Relaxed surfaces of Zr6Ru7Al16 (Fm-3m)

Miller indices refer to the conventional cell with roughly a = 12.3 Å. A slab's termination, or an adsorbate's site, needn't be the most stable one. Unless it was free, the lattice is the bulk crystal's, which may come from another functional.

A (111) slab (64 Al, 28 Ru and 24 Zr atoms), relaxed in r2SCAN with the first 44 atoms held:
116
Lattice="8.7077 0 0 0 15.0284 0 0 0 27.9663" pbc="T T F"
Ru 0 2.415 11.9
Ru 2.177 6.172 11.9
Ru 6.531 6.172 11.9
Ru 4.354 9.929 11.9
Ru 2.177 13.686 11.9
Ru 6.531 13.686 11.9
Al 4.354 7.412 12.905
Al 0 14.926 12.905
Al 1.484 4.058 13.067
Al 7.224 4.058 13.067
Al 0 6.624 13.071
Al 2.87 11.572 13.067
Al 5.838 11.572 13.067
Al 4.354 14.138 13.071
Zr 4.354 4.441 13.34
Zr 0 11.955 13.34
Zr 2.551 1.37 13.369
Zr 6.157 1.37 13.369
Zr 1.803 8.885 13.369
Zr 6.905 8.885 13.369
Al 0 2.292 14.608
Al 2.278 6.209 14.597
Al 6.43 6.209 14.597
Al 4.354 9.807 14.608
Al 2.076 13.724 14.597
Al 6.632 13.724 14.597
Al 4.354 2.395 15.407
Ru 2.177 3.649 15.448
Ru 6.531 3.649 15.448
Ru 0 7.407 15.448
Ru 4.354 7.407 15.448
Al 0 9.909 15.407
Ru 2.177 11.164 15.448
Ru 6.531 11.164 15.448
Ru 0 14.921 15.448
Ru 4.354 14.921 15.448
Al 0 4.904 15.49
Al 4.354 12.418 15.49
Al 2.076 1.09 16.299
Al 6.632 1.09 16.299
Al 4.354 5.007 16.289
Al 2.278 8.604 16.299
Al 6.43 8.604 16.299
Al 0 12.521 16.289
Al 2.083 3.73 7.714
Al 6.625 3.73 7.714
Al 0 7.323 7.721
Al 2.271 11.245 7.714
Al 6.436 11.245 7.714
Al 4.354 14.837 7.721
Al 4.354 2.422 8.252
Al 4.354 7.433 8.276
Al 0 9.936 8.252
Al 0 14.947 8.276
Ru 2.199 1.183 8.396
Ru 6.508 1.183 8.396
Ru 0 4.926 8.406
Ru 4.354 4.902 8.392
Ru 2.154 8.697 8.396
Ru 6.553 8.697 8.396
Ru 0 12.416 8.392
Ru 4.354 12.44 8.406
Al 0 2.508 9.167
Al 2.101 6.136 9.164
Al 6.607 6.136 9.164
Al 4.354 10.022 9.167
Al 2.253 13.65 9.164
Al 6.454 13.65 9.164
Zr 4.354 0.423 10.535
Zr 2.614 3.419 10.523
Zr 6.094 3.419 10.523
Zr 0 7.937 10.535
Zr 1.74 10.933 10.523
Zr 6.968 10.933 10.523
Al 1.473 0.76 10.717
Al 7.235 0.76 10.717
Al 4.354 5.729 10.715
Al 2.881 8.274 10.717
Al 5.827 8.274 10.717
Al 0 13.244 10.715
Al 0 4.923 10.889
Al 4.354 12.437 10.889
Zr 1.782 5.876 17.567
Zr 6.926 5.876 17.567
Zr 2.572 13.39 17.567
Zr 6.136 13.39 17.567
Zr 0 3.014 17.701
Zr 4.354 10.528 17.701
Al 4.354 0.627 17.8
Al 2.892 3.222 17.776
Al 5.816 3.222 17.776
Al 0 8.142 17.8
Al 1.462 10.737 17.776
Al 7.246 10.737 17.776
Al 4.354 7.411 17.977
Al 0 14.926 17.977
Ru 2.188 1.142 19.06
Ru 6.52 1.142 19.06
Ru 2.166 8.657 19.06
Ru 6.542 8.657 19.06
Ru 4.354 4.794 19.172
Ru 0 12.308 19.172
Al 4.354 2.213 19.908
Al 0 9.728 19.908
Zr 0 6.462 20.049
Zr 4.354 13.976 20.049
Al 0 1.516 20.189
Zr 1.893 3.832 20.236
Zr 6.814 3.832 20.236
Al 2.923 6.586 20.211
Al 5.784 6.586 20.211
Al 4.354 9.03 20.189
Zr 2.461 11.346 20.236
Zr 6.247 11.346 20.236
Al 1.431 14.101 20.211
Al 7.277 14.101 20.211

A (111) slab (64 Al, 28 Ru and 24 Zr atoms, net moment 2.3 μB), relaxed in r2SCAN with the first 46 atoms held:
116
Lattice="8.7077 0 0 0 15.0284 0 0 0 29.2232" pbc="T T F"
Ru 0 2.469 12.518
Ru 4.354 2.469 12.518
Al 0 4.971 12.477
Ru 2.177 6.226 12.518
Ru 6.531 6.226 12.518
Ru 0 9.983 12.518
Ru 4.354 9.983 12.518
Al 4.354 12.485 12.477
Ru 2.177 13.74 12.518
Ru 6.531 13.74 12.518
Al 4.354 7.481 12.56
Al 0 14.995 12.56
Al 4.354 0.069 13.359
Al 2.278 3.666 13.369
Al 6.43 3.666 13.369
Al 0 7.583 13.359
Al 2.076 11.18 13.369
Al 6.632 11.18 13.369
Zr 1.803 0.991 14.597
Zr 6.905 0.991 14.597
Zr 4.354 5.434 14.626
Zr 2.551 8.505 14.597
Zr 6.157 8.505 14.597
Zr 0 12.948 14.626
Al 0 3.252 14.895
Al 1.484 5.818 14.899
Al 7.224 5.818 14.899
Al 4.354 10.766 14.895
Al 2.87 13.332 14.899
Al 5.838 13.332 14.899
Al 4.354 2.463 15.061
Al 0 9.978 15.061
Ru 2.177 3.703 16.067
Ru 6.531 3.703 16.067
Ru 0 7.46 16.067
Ru 2.177 11.218 16.067
Ru 6.531 11.218 16.067
Ru 4.354 14.975 16.067
Al 0 4.943 17.072
Al 4.354 12.457 17.072
Al 2.87 1.589 17.234
Al 5.838 1.589 17.234
Al 4.354 4.155 17.238
Al 1.484 9.103 17.234
Al 7.224 9.103 17.234
Al 0 11.669 17.238
Al 1.445 10.788 7.737
Al 7.262 10.788 7.737
Zr 2.474 13.522 7.726
Zr 6.234 13.522 7.726
Al 4.354 0.813 7.759
Al 2.963 3.277 7.88
Al 5.745 3.277 7.88
Al 0 8.392 7.889
Zr 4.354 10.875 7.913
Al 0 0.086 8.059
Al 4.354 7.608 8.123
Ru 0 12.566 8.782
Ru 2.175 1.21 8.932
Ru 6.533 1.21 8.932
Ru 4.354 4.954 9.033
Ru 2.168 8.753 8.978
Ru 6.539 8.753 8.978
Al 4.354 2.384 10.038
Al 0 10.065 10.002
Al 0 1.741 10.086
Al 2.812 6.613 10.063
Al 5.896 6.613 10.063
Al 4.354 9.228 10.177
Al 1.456 14.142 10.182
Al 7.251 14.142 10.182
Zr 4.354 14.32 10.235
Zr 2.599 11.508 10.385
Zr 6.109 11.508 10.385
Zr 1.862 3.915 10.517
Zr 6.846 3.915 10.517
Zr 0 7.119 10.521
Al 2.304 1.225 11.64
Al 6.403 1.225 11.64
Al 4.354 4.897 11.682
Al 2.104 8.814 11.653
Al 6.604 8.814 11.653
Al 0 12.371 11.654
Zr 2.661 6.425 17.443
Zr 6.047 6.425 17.443
Zr 4.354 9.364 17.381
Zr 0 1.937 17.47
Zr 1.754 14.013 17.453
Zr 6.954 14.013 17.453
Al 0 7.291 18.592
Al 2.33 11.284 18.61
Al 6.378 11.284 18.61
Al 2.074 3.747 18.817
Al 6.634 3.747 18.817
Al 4.354 14.839 18.823
Al 0 9.953 19.346
Ru 2.142 1.16 19.533
Ru 6.566 1.16 19.533
Ru 4.354 4.975 19.537
Al 4.354 2.425 19.68
Ru 0 5.019 19.654
Al 4.354 7.476 19.694
Ru 4.354 12.373 19.718
Al 0 14.916 19.743
Ru 2.096 8.744 19.844
Ru 6.612 8.744 19.844
Ru 0 12.359 19.876
Al 0 2.574 20.255
Al 2.135 6.125 20.324
Al 6.572 6.125 20.324
Al 2.296 13.682 20.312
Al 6.412 13.682 20.312
Al 4.354 9.973 20.351
Zr 0 7.879 21.299
Zr 1.773 10.971 21.321
Zr 6.935 10.971 21.321

A (110) slab (64 Al, 28 Ru and 24 Zr atoms, net moment 0.6 μB), relaxed in r2SCAN with the first 58 atoms held:
116
Lattice="8.7077 0 0 0 12.2487 0 0 0 30.9317" pbc="T T F"
Al 0 4.109 11.854
Al 0 8.14 11.854
Zr 2.551 0 12.173
Zr 6.157 0 12.173
Al 4.354 4.655 12.446
Al 4.354 7.593 12.446
Ru 2.177 3.062 12.547
Ru 6.531 3.062 12.547
Ru 2.177 9.187 12.547
Ru 6.531 9.187 12.547
Al 0 1.469 12.648
Al 0 10.78 12.648
Zr 1.803 6.124 12.921
Zr 6.905 6.124 12.921
Al 4.354 2.016 13.24
Al 4.354 10.233 13.24
Ru 0 0 14.724
Ru 4.354 0 14.724
Al 2.076 1.469 14.724
Al 6.632 1.469 14.724
Zr 0 3.638 14.724
Al 2.87 4.109 14.724
Al 5.838 4.109 14.724
Ru 4.354 6.124 14.724
Al 2.87 8.14 14.724
Al 5.838 8.14 14.724
Zr 0 8.61 14.724
Al 2.076 10.78 14.724
Al 6.632 10.78 14.724
Al 4.354 2.016 16.208
Al 4.354 10.233 16.208
Zr 1.803 6.124 16.527
Zr 6.905 6.124 16.527
Al 0 1.469 16.8
Al 0 10.78 16.8
Ru 2.177 3.062 16.901
Ru 6.531 3.062 16.901
Ru 2.177 9.187 16.901
Ru 6.531 9.187 16.901
Al 4.354 4.655 17.002
Al 4.354 7.593 17.002
Zr 2.551 0 17.275
Zr 6.157 0 17.275
Al 0 4.109 17.594
Al 0 8.14 17.594
Ru 0 0 19.078
Al 1.484 2.016 19.078
Al 7.224 2.016 19.078
Zr 4.354 2.486 19.078
Al 2.278 4.655 19.078
Al 6.43 4.655 19.078
Ru 0 6.124 19.078
Ru 4.354 6.124 19.078
Al 2.278 7.593 19.078
Al 6.43 7.593 19.078
Zr 4.354 9.763 19.078
Al 1.484 10.233 19.078
Al 7.224 10.233 19.078
Al 4.354 1.977 7.41
Al 4.354 10.271 7.41
Zr 1.795 6.124 7.999
Zr 6.913 6.124 7.999
Al 0 1.476 8.105
Al 0 10.772 8.105
Al 4.354 4.665 8.154
Al 4.354 7.584 8.154
Ru 2.28 3.021 8.299
Ru 6.428 3.021 8.299
Ru 2.28 9.228 8.299
Ru 6.428 9.228 8.299
Zr 2.535 0 8.66
Zr 6.172 0 8.66
Al 0 4.025 8.739
Al 0 8.223 8.739
Ru 0 6.124 10.198
Zr 4.354 2.581 10.251
Ru 4.354 6.124 10.349
Zr 4.354 9.668 10.251
Ru 0 0 10.426
Al 1.456 2.038 10.395
Al 7.252 2.038 10.395
Al 2.271 4.653 10.415
Al 6.436 4.653 10.415
Al 2.271 7.595 10.415
Al 6.436 7.595 10.415
Al 1.456 10.211 10.395
Al 7.252 10.211 10.395
Al 0 4.121 20.493
Al 0 8.128 20.493
Zr 2.694 0 20.758
Zr 6.014 0 20.758
Al 4.354 4.654 21.155
Al 4.354 7.595 21.155
Al 0 1.369 21.297
Ru 2.122 3.124 21.325
Ru 6.586 3.124 21.325
Ru 2.122 9.125 21.325
Ru 6.586 9.125 21.325
Al 0 10.88 21.297
Zr 1.817 6.124 21.648
Zr 6.89 6.124 21.648
Al 4.354 2.051 21.948
Al 4.354 10.198 21.948
Zr 0 3.479 23.208
Zr 0 8.77 23.208
Ru 4.354 0 23.305
Al 2.105 1.388 23.35
Al 6.603 1.388 23.35
Ru 4.354 6.124 23.301
Al 2.105 10.861 23.35
Al 6.603 10.861 23.35
Ru 0 0 23.384
Al 2.937 4.106 23.543
Al 5.77 4.106 23.543
Al 2.937 8.142 23.543
Al 5.77 8.142 23.543

A (100) slab (32 Al, 14 Ru and 12 Zr atoms, net moment 0.9 μB), relaxed in r2SCAN with the first 21 atoms held:
58
Lattice="8.7077 0 0 0 8.7077 0 0 0 26.7021" pbc="T T F"
Ru 4.354 0 11.609
Zr 1.803 1.803 11.609
Zr 6.905 1.803 11.609
Ru 0 4.354 11.609
Ru 4.354 4.354 11.609
Zr 1.803 6.905 11.609
Zr 6.905 6.905 11.609
Al 4.354 2.278 13.078
Al 2.278 4.354 13.078
Al 6.43 4.354 13.078
Al 4.354 6.43 13.078
Al 2.87 0 13.624
Al 5.838 0 13.624
Al 0 2.87 13.624
Al 0 5.838 13.624
Zr 0 0 14.095
Ru 2.177 2.177 14.671
Ru 6.531 2.177 14.671
Ru 2.177 6.531 14.671
Ru 6.531 6.531 14.671
Zr 4.354 4.354 15.247
Al 4.354 1.462 7.586
Al 1.462 4.354 7.586
Al 7.245 4.354 7.586
Al 4.354 7.245 7.586
Zr 4.354 4.354 8.226
Ru 2.252 2.252 8.635
Ru 6.456 2.252 8.635
Ru 2.252 6.456 8.635
Ru 6.456 6.456 8.635
Al 2.877 0 9.545
Al 5.831 0 9.545
Al 0 2.877 9.545
Al 0 5.831 9.545
Zr 0 0 9.63
Al 4.354 2.249 10.217
Al 2.249 4.354 10.217
Al 6.459 4.354 10.217
Al 4.354 6.459 10.217
Al 4.354 1.436 15.707
Al 1.436 4.354 15.707
Al 7.272 4.354 15.707
Al 4.354 7.272 15.707
Al 2.056 0 16.249
Al 6.651 0 16.249
Al 0 2.056 16.249
Al 0 6.651 16.249
Zr 2.602 2.602 17.545
Zr 6.105 2.602 17.545
Zr 2.602 6.105 17.545
Zr 6.105 6.105 17.545
Ru 4.354 0 17.789
Ru 0 4.354 17.789
Ru 0 0 17.931
Al 2.239 0 18.938
Al 6.469 0 18.938
Al 0 2.239 18.938
Al 0 6.469 18.938

A (311) slab (96 Al, 42 Ru and 36 Zr atoms), relaxed in r2SCAN with the first 66 atoms held:
174
Lattice="15.0284 0 0 -4.9377 16.6522 0 0 0 25.9663" pbc="T T F"
Al 2.463 3.166 11.044
Al 10.766 3.308 10.957
Al 1.272 7.145 11.039
Al -0.005 11.493 11.044
Al 8.297 11.634 10.957
Al -1.197 15.471 11.039
Al 8.786 7.251 11.211
Al 6.317 15.577 11.211
Ru -0.054 2.309 11.57
Ru -1.288 6.472 11.57
Ru 6.226 6.472 11.57
Ru -2.523 10.635 11.57
Ru -3.757 14.798 11.57
Ru 3.757 14.798 11.57
Al 3.666 5.694 11.929
Al 1.197 14.02 11.929
Al 12.457 1.452 12.096
Al 11.18 5.8 12.101
Al 9.988 9.778 12.096
Al 8.711 14.126 12.101
Al 4.155 1.311 12.182
Al 13.332 4.081 12.224
Al 1.686 9.637 12.182
Al 10.863 12.407 12.224
Zr 9.487 1.081 12.323
Zr 8.505 4.505 12.338
Zr 7.018 9.408 12.323
Zr 6.036 12.831 12.338
Al 14.852 0.001 12.986
Zr 0.991 4.896 12.976
Al 12.383 8.327 12.986
Zr -1.478 13.222 12.976
Al 1.589 2.09 13.445
Ru 3.703 3.448 13.425
Ru 11.218 3.448 13.425
Al 5.818 4.806 13.406
Al -0.034 7.575 13.447
Ru 2.469 7.611 13.425
Al 4.971 7.646 13.404
Ru 9.983 7.611 13.425
Al -0.88 10.416 13.445
Ru 1.234 11.774 13.425
Ru 8.749 11.774 13.425
Al 3.349 13.132 13.406
Al -2.502 15.901 13.447
Ru 0 15.937 13.425
Ru 7.514 15.937 13.425
Al 2.502 15.972 13.404
Zr 6.416 2 13.875
Al 7.583 6.894 13.865
Zr 3.947 10.326 13.875
Al 5.114 15.22 13.865
Zr 13.93 2.39 14.513
Zr 12.948 5.814 14.528
Zr 11.461 10.717 14.513
Zr 10.48 14.14 14.528
Al 9.103 2.815 14.627
Al 6.634 11.141 14.627
Al 11.255 1.095 14.75
Al 3.252 5.584 14.668
Al 8.786 9.422 14.75
Al 0.783 13.911 14.668
Al 9.978 5.443 14.755
Al 7.509 13.769 14.755
Al 3.74 1.201 14.922
Al 1.272 9.527 14.922
Al 1.226 4.977 7.641
Al -1.243 13.304 7.641
Ru -1.132 4.221 7.987
Ru -3.601 12.547 7.987
Ru 7.334 0.186 8.262
Ru 6.223 3.987 8.278
Ru 4.865 8.513 8.262
Ru 3.754 12.313 8.278
Al 5.517 1.714 8.418
Al 11.22 3.446 8.363
Al 3.048 10.04 8.418
Al 8.751 11.772 8.363
Al 3.61 3.502 8.472
Al 9.201 7.375 8.527
Al 2.422 7.49 8.456
Al 1.141 11.829 8.472
Al 6.732 15.701 8.527
Al -0.047 15.816 8.456
Zr 0.986 2.281 8.728
Zr -0.437 7.106 8.727
Zr -1.483 10.607 8.728
Zr -2.906 15.432 8.727
Al 4.92 6.067 9.202
Al 2.451 14.393 9.202
Zr 8.36 2.569 9.273
Zr 5.891 10.895 9.273
Ru 3.428 1.087 9.532
Ru 0.959 9.413 9.532
Ru 11.226 1.169 9.668
Al 13.313 2.539 9.681
Ru 2.513 5.347 9.72
Al 7.547 5.398 9.712
Ru 9.999 5.364 9.669
Al 12.491 5.359 9.665
Al 6.737 8.093 9.713
Ru 8.757 9.495 9.668
Al 10.844 10.865 9.681
Ru 0.044 13.673 9.72
Al 5.078 13.724 9.712
Ru 7.53 13.69 9.669
Al 10.022 13.685 9.665
Al 4.268 16.419 9.713
Al 0.057 4.615 10.204
Zr 11.45 8.041 10.218
Al -2.412 12.941 10.204
Zr 8.981 16.368 10.218
Zr 6.468 0.073 10.743
Zr 3.999 8.399 10.743
Zr 5.435 3.611 10.758
Zr 2.966 11.938 10.758
Al 1.558 0.53 10.99
Al -0.911 8.856 10.99
Ru 1.182 0.425 15.277
Ru -1.287 8.751 15.277
Ru 8.712 0.402 15.367
Ru 7.47 4.621 15.375
Ru 6.243 8.728 15.367
Ru 5.001 12.947 15.375
Al 11.202 7.971 15.594
Al 8.733 16.297 15.594
Al 4.892 3.696 15.709
Al 3.59 8.07 15.704
Al 2.424 12.022 15.709
Al 1.121 16.396 15.704
Al 5.763 6.345 15.785
Al 3.294 14.671 15.785
Al 11.555 3.547 15.913
Al 9.086 11.873 15.913
Zr 1.882 3.39 15.951
Zr 0.921 6.683 15.953
Zr -0.586 11.716 15.951
Zr -1.548 15.009 15.953
Al 7.379 2.302 16.656
Zr 8.498 7.169 16.663
Al 4.91 10.628 16.656
Zr 6.029 15.495 16.663
Ru 12.531 1.521 17.046
Ru 10.062 9.847 17.046
Zr -1.092 4.277 17.142
Ru 11.281 5.782 17.053
Zr -3.561 12.603 17.142
Ru 8.812 14.108 17.053
Al -0.015 1.58 17.199
Ru 5.004 1.577 17.171
Al -1.649 7.123 17.197
Al -2.484 9.907 17.199
Ru 2.535 9.903 17.171
Al -4.118 15.449 17.197
Al 10.028 1.596 17.26
Al 9.223 4.346 17.261
Ru 3.901 5.78 17.345
Al 7.559 9.922 17.26
Al 6.754 12.672 17.261
Ru 1.432 14.106 17.345
Al 2.638 0.872 17.369
Al 0.169 9.198 17.369
Zr 6.351 4.668 17.944
Zr 5.337 8.081 17.936
Zr 3.882 12.994 17.944
Zr 2.868 16.407 17.936
Al 3.727 3.391 18.218
Al 1.576 5.087 18.155
Al 2.454 7.687 18.222
Al 1.258 11.717 18.218
Al -0.893 13.414 18.155
Al -0.014 16.013 18.222
Al 10.933 7.897 18.269
Al 8.464 16.223 18.269

A (210) slab (64 Al, 28 Ru and 24 Zr atoms, net moment 1.4 μB), relaxed in r2SCAN with the first 44 atoms held:
116
Lattice="12.3145 0 0 6.1573 13.7092 0 0 0 25.8746" pbc="T T F"
Zr 6.157 11.429 11.105
Al 2.03 2.653 11.314
Al 10.285 2.653 11.314
Al 4.69 8.832 11.442
Al 7.625 8.832 11.442
Al 4.69 1.913 11.57
Al 7.625 1.913 11.57
Zr 12.315 7.033 11.749
Ru 3.079 6.796 12.222
Ru 9.236 6.796 12.222
Al 10.285 9.068 12.19
Al 14.344 9.068 12.19
Zr 8.707 13.65 12.222
Ru 12.315 13.65 12.222
Zr 15.922 13.65 12.222
Al 4.128 4.524 12.254
Al 8.187 4.524 12.254
Zr 6.157 6.558 12.694
Al 10.847 11.679 12.873
Al 13.782 11.679 12.873
Al 10.847 4.76 13.001
Al 13.782 4.76 13.001
Al 8.187 10.938 13.13
Al 16.442 10.938 13.13
Zr 12.315 2.162 13.338
Ru 3.079 2.677 13.597
Ru 9.236 2.677 13.597
Ru 6.157 9.532 13.597
Ru 12.315 9.532 13.597
Zr 6.157 3.192 13.856
Al 4.128 8.125 14.064
Al 8.187 8.125 14.064
Al 4.69 0.594 14.193
Al 7.625 0.594 14.193
Al 10.847 7.385 14.321
Al 13.782 7.385 14.321
Zr 6.157 12.505 14.5
Al 2.03 0.83 14.94
Al 10.285 0.83 14.94
Zr 3.607 5.413 14.972
Zr 8.707 5.413 14.972
Ru 12.315 5.413 14.972
Ru 9.236 12.267 14.972
Ru 15.393 12.267 14.972
Al 4.546 7.559 7.649
Al 7.769 7.559 7.649
Al 10.304 13.591 7.736
Al 14.325 13.591 7.736
Zr 6.157 5.206 8.045
Ru 3.078 5.588 8.182
Ru 9.236 5.588 8.182
Ru 12.315 12.27 8.241
Al 10.277 10.872 8.47
Al 14.352 10.872 8.47
Zr 12.315 5.827 8.583
Ru 6.157 12.221 8.562
Al 1.558 3.366 8.683
Al 10.756 3.366 8.683
Al 4.666 10.104 8.918
Al 7.649 10.104 8.918
Zr 6.157 1.474 9.12
Al 4.087 3.59 9.315
Al 8.228 3.59 9.315
Ru 3.084 1.297 9.462
Ru 9.231 1.297 9.462
Zr 9.858 8.093 9.536
Zr 14.771 8.093 9.536
Ru 6.157 8.152 9.473
Al 8.31 12.723 9.453
Al 16.319 12.723 9.453
Zr 12.315 1.049 9.927
Al 4.626 6.228 10.196
Al 7.688 6.228 10.196
Al 10.865 12.945 10.306
Al 13.764 12.945 10.306
Al 10.241 5.411 10.423
Al 14.388 5.411 10.423
Zr 12.315 10.379 10.558
Ru 6.157 4.026 10.659
Ru 12.315 4.067 10.814
Ru 9.274 10.89 10.844
Ru 15.355 10.89 10.844
Al 10.267 10.007 14.88
Al 14.362 10.007 14.88
Al 10.813 3.454 15.49
Al 13.816 3.454 15.49
Zr 12.315 12.071 15.479
Al 4.745 10.226 15.667
Al 7.569 10.226 15.667
Al 4.073 2.682 15.927
Al 8.241 2.682 15.927
Zr 6.157 7.559 16
Ru 6.157 1.306 16.254
Ru 12.315 1.403 16.392
Zr 12.315 8.775 16.437
Ru 9.392 8.361 16.51
Ru 15.237 8.361 16.51
Zr 6.157 4.446 16.822
Al 4.079 0.028 16.883
Al 8.236 0.028 16.883
Al 10.819 6.243 16.926
Al 13.81 6.243 16.926
Al 7.567 12.945 17.101
Al 17.062 12.945 17.101
Zr 9.716 10.904 17.432
Zr 14.913 10.904 17.432
Ru 2.891 4.216 17.543
Ru 9.423 4.216 17.543
Ru 6.157 10.907 17.596
Al 2.085 1.839 17.708
Al 10.23 1.839 17.708
Al 4.119 6.396 17.651
Al 8.196 6.396 17.651
Zr 12.315 3.888 17.828
Al 4.729 9.015 18.138
Al 7.585 9.015 18.138

A (211) slab (96 Al, 42 Ru and 36 Zr atoms, net moment 0.7 μB), relaxed in r2SCAN with the first 77 atoms held:
174
Lattice="8.7077 0 0 0 21.2914 0 0 0 30.502" pbc="T T F"
Al 4.354 11.796 11.717
Zr 4.354 19.16 12.041
Al 4.354 6.232 12.403
Al 0 0.016 12.515
Ru 4.354 3.523 12.512
Al 0 7.03 12.509
Al 0 11.626 12.505
Ru 0 14.169 12.512
Ru 4.354 14.169 12.512
Al 0 16.712 12.519
Al 4.354 0.815 12.621
Zr 4.354 9.178 12.983
Al 4.354 16.542 13.307
Al 1.484 9.448 13.368
Al 7.224 9.448 13.368
Zr 1.803 2.048 13.549
Zr 6.905 2.048 13.549
Al 2.076 15.014 13.714
Al 6.632 15.014 13.714
Ru 2.177 7.065 13.764
Ru 6.531 7.065 13.764
Ru 2.177 17.711 13.764
Ru 6.531 17.711 13.764
Al 2.278 20.408 13.815
Al 6.43 20.408 13.815
Zr 2.551 12.083 13.979
Zr 6.157 12.083 13.979
Al 2.87 4.683 14.161
Al 5.838 4.683 14.161
Al 0 18.88 14.222
Zr 0 4.953 14.545
Al 0 13.316 14.908
Al 4.354 2.505 15.024
Al 4.354 7.101 15.019
Ru 0 10.608 15.017
Al 4.354 14.115 15.014
Al 4.354 18.711 15.009
Ru 0 21.253 15.017
Ru 4.354 21.253 15.017
Al 0 7.899 15.126
Zr 0 16.262 15.488
Al 0 2.335 15.812
Al 2.87 16.533 15.873
Al 5.838 16.533 15.873
Zr 2.551 9.133 16.054
Zr 6.157 9.133 16.054
Al 2.278 0.807 16.218
Al 6.43 0.807 16.218
Ru 2.177 3.504 16.269
Ru 6.531 3.504 16.269
Al 2.076 6.201 16.32
Al 6.632 6.201 16.32
Ru 2.177 14.15 16.269
Ru 6.531 14.15 16.269
Zr 1.803 19.167 16.484
Zr 6.905 19.167 16.484
Al 4.354 4.673 16.726
Al 1.484 11.767 16.665
Al 7.224 11.767 16.665
Zr 4.354 12.038 17.05
Al 4.354 20.401 17.412
Al 0 4.504 17.514
Ru 0 7.047 17.521
Ru 4.354 7.047 17.521
Al 0 9.589 17.529
Al 0 14.185 17.524
Ru 4.354 17.692 17.521
Al 0 21.199 17.519
Al 4.354 14.984 17.63
Zr 4.354 2.055 17.993
Al 4.354 9.42 18.316
Al 1.484 2.326 18.377
Al 7.224 2.326 18.377
Zr 1.803 16.217 18.559
Zr 6.905 16.217 18.559
Al 2.076 7.892 18.723
Al 6.632 7.892 18.723
Al 0 14.248 7.555
Al 1.421 16.511 8.35
Al 7.286 16.511 8.35
Al 4.354 2.383 8.4
Al 2.014 0.896 8.726
Al 6.694 0.896 8.726
Zr 1.766 9.135 8.813
Zr 6.942 9.135 8.813
Al 2.289 6.234 8.94
Al 6.419 6.234 8.94
Ru 2.052 14.199 8.871
Ru 6.656 14.199 8.871
Ru 2.121 3.567 8.977
Ru 6.587 3.567 8.977
Al 2.929 11.845 9.041
Al 5.779 11.845 9.041
Al 0 4.908 9.055
Zr 2.49 19.261 9.225
Zr 6.218 19.261 9.225
Zr 0 12.104 9.592
Ru 0 7.313 9.784
Al 4.354 14.165 9.888
Ru 0 17.882 9.855
Al 0 20.584 9.889
Al 4.354 21.287 9.908
Al 4.354 4.592 9.972
Ru 4.354 7.177 9.963
Al 4.354 9.673 10.038
Al 0 15.035 10.195
Zr 0 2.308 10.417
Al 2.928 2.293 10.883
Al 5.78 2.293 10.883
Al 0 9.464 10.964
Zr 2.592 16.287 11.025
Zr 6.116 16.287 11.025
Ru 2.166 10.619 11.2
Ru 6.541 10.619 11.2
Al 2.288 7.861 11.294
Al 6.42 7.861 11.294
Al 2.092 13.336 11.317
Al 6.615 13.336 11.317
Ru 2.186 21.214 11.275
Ru 6.522 21.214 11.275
Zr 1.801 4.909 11.472
Zr 6.906 4.909 11.472
Al 1.429 18.868 11.715
Al 7.279 18.868 11.715
Ru 2.198 21.235 18.742
Ru 6.51 21.235 18.742
Al 2.291 13.325 18.792
Al 6.417 13.325 18.792
Ru 2.143 10.569 18.862
Ru 6.564 10.569 18.862
Zr 2.583 4.943 19.042
Zr 6.125 4.943 19.042
Al 0 11.768 19.179
Al 2.849 18.827 19.193
Al 5.858 18.827 19.193
Zr 0 19.007 19.301
Al 0 6.133 19.879
Al 4.354 16.693 19.91
Ru 0 3.492 19.967
Al 4.354 7.002 19.968
Al 4.354 11.57 19.992
Ru 4.354 14.157 19.983
Al 4.354 21.207 19.97
Al 0 0.702 20.087
Ru 0 13.984 20.227
Zr 0 9.079 20.415
Al 0 16.455 20.912
Al 2.87 9.378 20.977
Al 5.838 9.378 20.977
Zr 2.601 1.909 21.087
Zr 6.107 1.909 21.087
Al 2.213 14.964 21.23
Al 6.494 14.964 21.23
Ru 2.181 6.971 21.295
Ru 6.527 6.971 21.295
Ru 2.288 17.602 21.344
Ru 6.42 17.602 21.344
Al 2.04 20.335 21.324
Al 6.668 20.335 21.324
Zr 1.851 12.065 21.362
Zr 6.857 12.065 21.362
Zr 4.354 4.847 21.718
Al 1.482 4.566 21.75
Al 7.226 4.566 21.75
Al 4.354 18.994 21.796
Al 0 18.7 22.231
Ru 4.354 0.222 22.315
Al 0 2.406 22.377
Al 0 6.902 22.435
Ru 4.354 10.753 22.385
Al 4.354 13.305 22.357
Ru 0 21.228 22.376
Al 4.354 7.796 22.487
Zr 4.354 16.282 22.644
